Relaxed structures: Ag(111) on BaWO4(101) (scheelite structure)

The metal film is strained to fit the substrate, and the learned potential PET-MAD placed it. DFT then relaxed the substrate's upper half and the film's two nearest planes, with the rest of the film rigid.

The substrate's slab alone (12 Ba, 48 O and 12 W atoms), relaxed in r2SCAN+rVV10:
72
Lattice="2.1203 5.199 0 -20.1819 5.199 0 0 0 29.7103" pbc="T T F"
O -14.711 4.12 5.5
O -7.277 4.12 5.5
O 0.157 4.12 5.5
Ba -12.169 4.893 5.621
Ba -4.735 4.893 5.621
Ba -17.483 10.092 5.621
O -10.06 3.437 5.849
O -2.626 3.437 5.849
O -15.374 8.636 5.849
O -4.798 1.242 6.377
O -17.546 6.441 6.377
O -10.112 6.441 6.377
W -8.46 3.404 6.611
W -1.026 3.404 6.611
W -13.774 8.603 6.611
O -0.538 1.693 6.879
O -13.286 6.892 6.879
O -5.852 6.892 6.879
O -12.799 3.645 7.792
O -5.365 3.645 7.792
O -18.113 8.844 7.792
W -4.781 1.962 7.989
W -17.529 7.161 7.989
W -10.095 7.161 7.989
O -15.927 4.262 8.184
O -8.493 4.262 8.184
O -1.059 4.262 8.184
O -3.159 2.045 8.727
O -15.907 7.244 8.727
O -8.473 7.244 8.727
O -18.598 6.19 9.04
O -11.164 6.19 9.04
O -3.73 6.19 9.04
Ba -1.073 0.438 9.259
Ba -13.821 5.637 9.259
Ba -6.387 5.637 9.259
Ba -10.03 4.102 10.472
Ba -2.595 4.102 10.472
Ba -15.343 9.301 10.472
O -12.694 3.572 10.755
O -5.26 3.572 10.755
O -18.008 8.771 10.755
O -7.951 2.498 11.037
O -0.517 2.498 11.037
O -13.265 7.697 11.037
O -15.38 5.473 11.587
O -7.946 5.473 11.587
O -0.512 5.473 11.587
W -6.33 2.579 11.783
W -19.078 7.778 11.783
W -11.644 7.778 11.783
O -18.481 6.098 11.97
O -11.047 6.098 11.97
O -3.613 6.098 11.97
O -10.568 2.85 12.878
O -3.134 2.85 12.878
O -15.882 8.049 12.878
W -2.661 1.138 13.157
W -15.409 6.337 13.157
W -7.975 6.337 13.157
O -6.324 3.281 13.402
O 1.11 3.281 13.402
O -11.637 8.48 13.402
O -1.06 1.097 13.915
O -13.808 6.296 13.915
O -6.374 6.296 13.915
Ba -11.694 4.843 14.132
Ba -4.26 4.843 14.132
Ba -17.007 10.043 14.132
O -16.592 5.635 14.275
O -9.158 5.635 14.275
O -1.724 5.635 14.275

The strained film alone (64 Ag atoms), relaxed in r2SCAN+rVV10:
64
Lattice="2.1203 5.199 0 -20.1819 5.199 0 0 0 29.7103" pbc="T T F"
Ag -5.083 2.025 16.515
Ag -2.163 2.35 16.515
Ag 0.758 2.674 16.515
Ag -12.784 3.649 16.515
Ag -9.863 3.974 16.515
Ag -6.943 4.299 16.515
Ag -4.023 4.624 16.515
Ag -1.102 4.949 16.515
Ag 1.818 5.274 16.515
Ag -17.564 5.599 16.515
Ag -14.644 5.924 16.515
Ag -11.723 6.249 16.515
Ag -8.803 6.574 16.515
Ag -5.883 6.899 16.515
Ag -16.504 8.198 16.515
Ag -13.584 8.523 16.515
Ag -3.551 1.4 18.846
Ag -0.631 1.724 18.846
Ag -11.252 3.024 18.846
Ag -8.332 3.349 18.846
Ag -5.411 3.674 18.846
Ag -2.491 3.999 18.846
Ag 0.429 4.324 18.846
Ag -16.032 4.974 18.846
Ag -13.112 5.299 18.846
Ag -10.192 5.624 18.846
Ag -7.271 5.949 18.846
Ag -4.351 6.274 18.846
Ag -17.892 7.248 18.846
Ag -14.972 7.573 18.846
Ag -12.052 7.898 18.846
Ag -16.832 9.848 18.846
Ag -2.015 0.773 21.169
Ag -6.796 2.722 21.169
Ag -3.875 3.047 21.169
Ag -0.955 3.372 21.169
Ag -14.497 4.347 21.169
Ag -11.576 4.672 21.169
Ag -8.656 4.997 21.169
Ag -5.736 5.322 21.169
Ag -2.815 5.647 21.169
Ag -19.277 6.297 21.169
Ag -16.357 6.622 21.169
Ag -13.436 6.947 21.169
Ag -10.516 7.271 21.169
Ag -7.596 7.596 21.169
Ag -18.217 8.896 21.169
Ag -15.296 9.221 21.169
Ag -0.422 0.123 23.522
Ag -5.202 2.072 23.522
Ag -2.282 2.397 23.522
Ag 0.638 2.722 23.522
Ag -12.903 3.697 23.522
Ag -9.983 4.022 23.522
Ag -7.062 4.347 23.522
Ag -4.142 4.672 23.522
Ag -1.222 4.997 23.522
Ag -17.683 5.647 23.522
Ag -14.763 5.972 23.522
Ag -11.843 6.297 23.522
Ag -8.923 6.622 23.522
Ag -6.002 6.946 23.522
Ag -16.623 8.246 23.522
Ag -13.703 8.571 23.522
